Relaxed structures from a DFT study of interstitial N in ZrO2 (P21/c)

They can include metastable forms, forms that only their symmetry keeps from distorting, and reference structures, such as a clean host or a free molecule. Many lattices were held, and may come from another functional. Learned potentials proposed many of the starting structures, and made any amorphous part.

A supercell with the defect (1 N, 48 O and 24 Zr atoms, charge +2, net moment 1 μB), relaxed in r2SCAN:
73
Lattice="-6.0151 5.2249 5.2704 -6.0151 -5.2249 5.2704 3.43 0 10.5114" pbc="T T T"
O -3.484 0.876 3.446
Zr -1.789 -0.23 3.751
Zr -4.713 -2.827 4.178
Zr -4.673 2.374 4.176
O -2.995 -1.752 4.469
O -1.11 1.265 5.138
O -5.782 -1.281 5.406
O -0.717 -1.335 5.389
O -5.76 3.945 5.381
O -3.934 1.741 6.087
O -3.959 -3.521 6.177
Zr -2.252 -2.374 6.391
Zr -2.198 2.795 6.371
Zr 0.086 0.195 6.738
Zr -5.131 0.227 6.798
O -3.411 -0.851 7.094
O -6.563 -3.882 7.816
O -6.736 1.331 7.794
O -1.527 1.33 7.774
O -6.238 -1.309 8.025
O -1.068 -1.339 8.004
O -6.205 3.866 8.018
O 0.805 0.821 8.684
O -9.555 0.868 8.726
O -4.349 0.965 8.708
O -4.362 -4.54 8.993
Zr -7.849 -0.225 8.997
Zr -2.624 -0.198 8.985
Zr 2.544 -0.228 8.976
Zr -5.693 2.327 9.406
Zr -5.618 -2.691 9.488
O -3.797 -1.796 9.647
O -8.971 -1.749 9.747
O -4.025 3.848 9.74
N -4.659 5.038 9.996
O -7.146 1.242 10.418
O -1.983 1.294 10.404
O -6.644 -1.255 10.632
O -1.486 -1.254 10.626
O 0.381 1.707 11.321
O -4.757 1.78 11.261
O -4.868 -3.326 11.436
Zr -3.058 -2.399 11.626
Zr -3.005 2.79 11.694
Zr -11.151 0.145 12.018
Zr -5.884 0.247 12.014
Zr -0.816 0.198 12.049
O 0.917 -0.875 12.345
O -4.167 -0.792 12.288
O -9.358 -0.881 12.437
O -4.24 4.273 12.382
O -2.416 -3.894 13.016
O -7.519 1.339 13.034
O -2.387 1.343 13.052
O -6.947 -1.373 13.236
O -1.916 -1.356 13.28
O -1.89 3.866 13.258
O -5.228 0.875 13.956
Zr -8.32 -0.196 14.175
Zr -3.492 -0.225 14.271
Zr -6.347 -2.9 14.674
Zr -6.378 2.448 14.691
O -4.655 -1.761 14.962
O -4.655 3.483 14.991
O -2.834 -3.979 15.672
O -7.952 1.267 15.657
O -2.829 1.26 15.675
O -7.548 -1.299 15.85
O -5.658 1.744 16.61
Zr -3.91 -2.41 16.898
Zr -3.939 2.82 16.887
Zr -6.841 0.221 17.313
O -5.137 -0.901 17.595

A supercell with the defect (1 N, 48 O and 24 Zr atoms, charge +2, net moment 1 μB), relaxed in HSE06:
73
Lattice="-6.0151 5.2249 5.2704 -6.0151 -5.2249 5.2704 3.43 0 10.5114" pbc="T T T"
O -3.469 0.898 3.426
Zr -1.793 -0.232 3.751
Zr -4.706 -2.829 4.181
Zr -4.666 2.373 4.18
O -3.008 -1.731 4.492
O -1.103 1.269 5.133
O -5.794 -1.283 5.415
O -0.726 -1.336 5.392
O -5.771 3.946 5.388
O -3.921 1.723 6.07
O -3.947 -3.537 6.159
Zr -2.252 -2.371 6.389
Zr -2.201 2.797 6.373
Zr 0.094 0.2 6.732
Zr -5.124 0.227 6.802
O -3.42 -0.87 7.115
O -6.545 -3.88 7.806
O -6.722 1.331 7.788
O -1.517 1.329 7.769
O -6.249 -1.309 8.033
O -1.079 -1.341 8.011
O -6.218 3.867 8.022
O 0.819 0.839 8.66
O -9.54 0.887 8.705
O -4.341 0.975 8.689
O -4.363 -4.547 9.009
Zr -7.852 -0.228 8.996
Zr -2.624 -0.199 8.982
Zr 2.539 -0.229 8.969
Zr -5.69 2.323 9.403
Zr -5.618 -2.687 9.498
O -3.808 -1.773 9.671
O -4.037 3.867 9.746
O -8.984 -1.727 9.771
N -4.671 5.035 9.988
O -7.131 1.241 10.41
O -1.968 1.295 10.4
O -6.651 -1.26 10.638
O -1.494 -1.255 10.635
O -4.745 1.766 11.241
O 0.397 1.684 11.298
O -4.858 -3.334 11.42
Zr -3.06 -2.393 11.626
Zr -3.006 2.788 11.696
Zr -11.148 0.145 12.014
Zr -5.877 0.251 12.016
Zr -0.809 0.2 12.051
O -4.18 -0.809 12.312
O 0.903 -0.897 12.369
O -4.248 4.259 12.39
O -9.363 -0.889 12.451
O -2.403 -3.895 13.007
O -7.512 1.333 13.029
O -2.373 1.343 13.045
O -6.956 -1.371 13.243
O -1.927 -1.354 13.29
O -1.903 3.866 13.264
O -5.212 0.9 13.933
Zr -8.319 -0.195 14.172
Zr -3.494 -0.226 14.272
Zr -6.341 -2.903 14.675
Zr -6.373 2.448 14.694
O -4.668 -1.741 14.983
O -4.667 3.505 15.01
O -7.936 1.269 15.648
O -2.819 -3.979 15.662
O -2.814 1.261 15.669
O -7.564 -1.298 15.853
O -5.642 1.723 16.588
Zr -3.912 -2.407 16.897
Zr -3.943 2.823 16.886
Zr -6.836 0.224 17.314
O -5.15 -0.922 17.618

A supercell with the defect (1 N, 48 O and 24 Zr atoms, charge +2, net moment 1 μB), relaxed in PBEsol:
73
Lattice="-6.0151 5.2249 5.2704 -6.0151 -5.2249 5.2704 3.43 0 10.5114" pbc="T T T"
O -3.474 0.883 3.439
Zr -1.784 -0.237 3.751
Zr -4.715 -2.836 4.177
Zr -4.672 2.366 4.178
O -3.001 -1.744 4.476
O -1.108 1.266 5.135
O -5.785 -1.281 5.407
O -0.716 -1.335 5.384
O -5.764 3.946 5.381
O -3.929 1.737 6.082
O -3.952 -3.529 6.164
Zr -2.252 -2.367 6.389
Zr -2.197 2.803 6.374
Zr 0.094 0.201 6.73
Zr -5.135 0.235 6.799
O -3.42 -0.859 7.1
O -6.555 -3.878 7.813
O -6.736 1.331 7.791
O -1.523 1.329 7.771
O -6.242 -1.307 8.026
O -1.072 -1.341 8.002
O -6.206 3.865 8.016
O 0.817 0.829 8.671
O -9.546 0.876 8.715
O -4.345 0.968 8.698
O -4.373 -4.544 9.006
Zr -7.848 -0.231 8.999
Zr -2.621 -0.203 8.981
Zr 2.548 -0.237 8.975
Zr -5.694 2.32 9.402
Zr -5.623 -2.69 9.493
O -3.802 -1.787 9.656
O -4.032 3.848 9.749
O -8.979 -1.742 9.758
N -4.652 5.04 10.016
O -7.143 1.241 10.418
O -1.976 1.292 10.404
O -6.649 -1.255 10.635
O -1.488 -1.253 10.626
O 0.39 1.698 11.312
O -4.748 1.771 11.251
O -4.863 -3.324 11.428
Zr -3.055 -2.39 11.626
Zr -2.999 2.791 11.696
Zr -11.156 0.15 12.016
Zr -0.814 0.204 12.049
Zr -5.885 0.256 12.018
O -4.176 -0.801 12.301
O -9.364 -0.882 12.446
O 0.912 -0.882 12.353
O -4.244 4.261 12.388
O -2.412 -3.894 13.014
O -7.518 1.338 13.035
O -2.38 1.34 13.052
O -6.951 -1.374 13.24
O -1.918 -1.357 13.281
O -1.891 3.864 13.261
O -5.218 0.885 13.948
Zr -8.323 -0.2 14.177
Zr -3.49 -0.233 14.271
Zr -6.349 -2.909 14.673
Zr -6.381 2.441 14.691
O -4.664 -1.753 14.972
O -4.663 3.491 14.997
O -2.832 -3.979 15.669
O -7.949 1.269 15.656
O -2.824 1.259 15.673
O -7.554 -1.298 15.853
O -5.651 1.737 16.601
Zr -3.908 -2.401 16.898
Zr -3.938 2.827 16.885
Zr -6.842 0.228 17.312
O -5.145 -0.91 17.605

A supercell with the defect (1 N, 48 O and 24 Zr atoms, charge +2, net moment 1 μB), relaxed in RPBE:
73
Lattice="-6.0151 5.2249 5.2704 -6.0151 -5.2249 5.2704 3.43 0 10.5114" pbc="T T T"
O -3.507 0.843 3.476
Zr -1.786 -0.23 3.748
Zr -4.718 -2.83 4.175
Zr -4.677 2.369 4.177
O -2.979 -1.781 4.437
O -1.119 1.261 5.142
O -5.77 -1.278 5.401
O -0.712 -1.33 5.385
O -5.747 3.949 5.372
O -3.953 1.769 6.113
O -3.975 -3.499 6.194
Zr -2.254 -2.371 6.388
Zr -2.195 2.796 6.37
Zr 0.087 0.194 6.74
Zr -5.136 0.232 6.799
O -3.4 -0.828 7.068
O -6.574 -3.881 7.822
O -6.752 1.332 7.799
O -1.539 1.331 7.778
O -6.226 -1.312 8.02
O -1.06 -1.34 7.999
O -6.195 3.861 8.01
O 0.787 0.792 8.716
O -4.359 0.951 8.731
O -9.577 0.836 8.754
O -4.358 -4.534 8.99
Zr -7.85 -0.228 8.996
Zr -2.623 -0.201 8.985
Zr 2.548 -0.234 8.978
Zr -5.701 2.325 9.408
Zr -5.621 -2.69 9.488
O -3.787 -1.818 9.624
O -8.95 -1.784 9.715
O -4.013 3.837 9.725
N -4.642 5.04 10.003
O -7.162 1.241 10.422
O -1.998 1.294 10.407
O -6.636 -1.247 10.628
O -1.478 -1.249 10.619
O -4.771 1.799 11.284
O 0.358 1.739 11.353
O -4.881 -3.309 11.462
Zr -3.057 -2.4 11.625
Zr -2.999 2.794 11.695
Zr -11.152 0.149 12.014
Zr -0.822 0.201 12.049
Zr -5.883 0.251 12.014
O -4.153 -0.772 12.265
O 0.936 -0.839 12.312
O -9.345 -0.861 12.412
O -4.234 4.28 12.378
O -2.432 -3.894 13.02
O -7.525 1.348 13.033
O -2.402 1.344 13.061
O -6.938 -1.381 13.231
O -1.907 -1.362 13.271
O -1.874 3.862 13.252
O -5.251 0.841 13.989
Zr -8.31 -0.195 14.17
Zr -3.492 -0.231 14.273
Zr -6.349 -2.903 14.675
Zr -6.381 2.449 14.692
O -4.636 -1.792 14.936
O -4.636 3.45 14.967
O -2.85 -3.981 15.679
O -7.962 1.266 15.66
O -2.843 1.255 15.682
O -7.533 -1.296 15.847
O -5.681 1.779 16.644
Zr -3.907 -2.41 16.9
Zr -3.938 2.825 16.889
Zr -6.842 0.223 17.31
O -5.117 -0.871 17.565
